Relaxed structures: P63/mmc Lu(10-11) on Fm-3m Rb2O(100)

3 cells of Lu(10-11) on 3 of Rb2O(100), with [2-1-1-3] along [001]; the film is strained by +4.3% and −1.4% in the plane and −0.9% along its normal. The learned potential PET-MAD placed the film on the substrate, for up to three pairs of terminations. DFT then relaxed up to 6 Å on each side of the interface, with the rest of the substrate held and the rest of the film rigid, and the same atoms of each slab alone.

The interface (Lu30O18Rb36), relaxed in r2SCAN+rVV10:
84
Lattice="4.7417 4.7417 0 -9.4834 4.7417 0 0 0 48" pbc="T T F"
Rb -7.096 4.761 7.212
Rb -2.354 4.761 7.212
Rb 2.387 4.761 7.212
O -2.378 2.385 8.688
O 2.364 2.385 8.688
O -2.378 7.127 8.688
Rb -4.747 2.374 10.064
Rb -0.005 2.374 10.064
Rb -4.747 7.116 10.064
Rb -7.116 4.746 10.518
Rb -2.375 4.746 10.518
Rb 2.367 4.746 10.518
O -0.006 0.003 12.055
O -4.748 4.745 12.055
O -0.006 4.745 12.055
Rb -4.742 2.371 13.702
Rb 0 2.371 13.702
Rb -7.113 4.742 13.702
Rb -2.371 4.742 13.702
Rb 2.371 4.742 13.702
Rb -4.742 7.113 13.702
O -2.371 2.371 15.379
O 2.371 2.371 15.379
O -2.371 7.113 15.379
Rb -4.742 2.371 17.055
Rb 0 2.371 17.055
Rb -7.113 4.742 17.055
Rb -2.371 4.742 17.055
Rb 2.371 4.742 17.055
Rb -4.742 7.113 17.055
O 0 0 18.732
O -4.742 4.742 18.732
O 0 4.742 18.732
Rb -4.742 2.371 20.408
Rb 0 2.371 20.408
Rb -7.113 4.742 20.408
Rb -2.371 4.742 20.408
Rb 2.371 4.742 20.408
Rb -4.742 7.113 20.408
O -2.382 2.396 22.032
O 2.391 2.401 22.023
O -2.365 7.14 22.04
Rb -4.749 2.442 23.61
Rb 0.01 2.464 23.568
Rb -4.724 7.215 23.578
Rb -2.377 4.808 24.005
Rb 2.377 4.819 23.977
Rb -7.06 4.854 23.985
O 0.037 0.139 25.218
O -4.711 4.842 25.348
O 0 4.807 25.279
Rb 0.012 2.393 26.823
Rb -4.533 7.376 26.804
Rb -4.693 2.376 26.901
Lu 1.869 2.565 30.429
Lu -1.315 4.171 30.353
Lu -4.481 5.68 30.373
Lu 1.633 5.909 30.793
Lu -1.562 7.479 30.838
Lu -4.7 9.046 30.804
Lu -0.526 2.033 32.858
Lu -3.682 3.605 32.873
Lu -6.857 5.188 32.889
Lu 2.5 3.834 33.337
Lu -0.66 5.389 33.311
Lu -3.842 6.963 33.32
Lu -2.854 1.531 35.489
Lu -6.015 3.112 35.489
Lu -9.176 4.692 35.489
Lu 0.153 3.305 35.937
Lu -3.008 4.885 35.937
Lu -6.17 6.466 35.937
Lu 2.751 4.23 38.05
Lu -0.41 5.811 38.05
Lu -3.571 7.391 38.05
Lu 1.013 1.276 38.528
Lu -2.148 2.856 38.528
Lu -5.309 4.437 38.528
Lu 0.478 3.754 40.531
Lu -2.683 5.335 40.531
Lu -5.844 6.915 40.531
Lu -1.339 0.823 40.959
Lu -4.5 2.403 40.959
Lu -7.661 3.984 40.959

The strained slab of P63/mmc Lu(10-11) alone (Lu30), relaxed in r2SCAN+rVV10:
30
Lattice="4.7417 4.7417 0 -9.4834 4.7417 0 0 0 24" pbc="T T F"
Lu 1.899 2.631 6.673
Lu -1.262 4.212 6.673
Lu -4.424 5.791 6.671
Lu 1.663 5.979 7.091
Lu -1.498 7.558 7.092
Lu -4.659 9.139 7.09
Lu -0.482 2.111 9.157
Lu -3.643 3.692 9.157
Lu -6.805 5.272 9.157
Lu 2.544 3.905 9.61
Lu -0.617 5.486 9.61
Lu -3.779 7.066 9.609
Lu -2.808 1.628 11.78
Lu -5.969 3.209 11.78
Lu -9.13 4.789 11.78
Lu 0.199 3.402 12.228
Lu -2.962 4.982 12.228
Lu -6.124 6.563 12.228
Lu 2.797 4.327 14.342
Lu -0.364 5.908 14.342
Lu -3.526 7.488 14.342
Lu 1.059 1.373 14.819
Lu -2.103 2.953 14.819
Lu -5.264 4.534 14.819
Lu 0.524 3.851 16.822
Lu -2.638 5.432 16.822
Lu -5.799 7.012 16.822
Lu -1.293 0.92 17.25
Lu -4.454 2.5 17.25
Lu -7.615 4.081 17.25
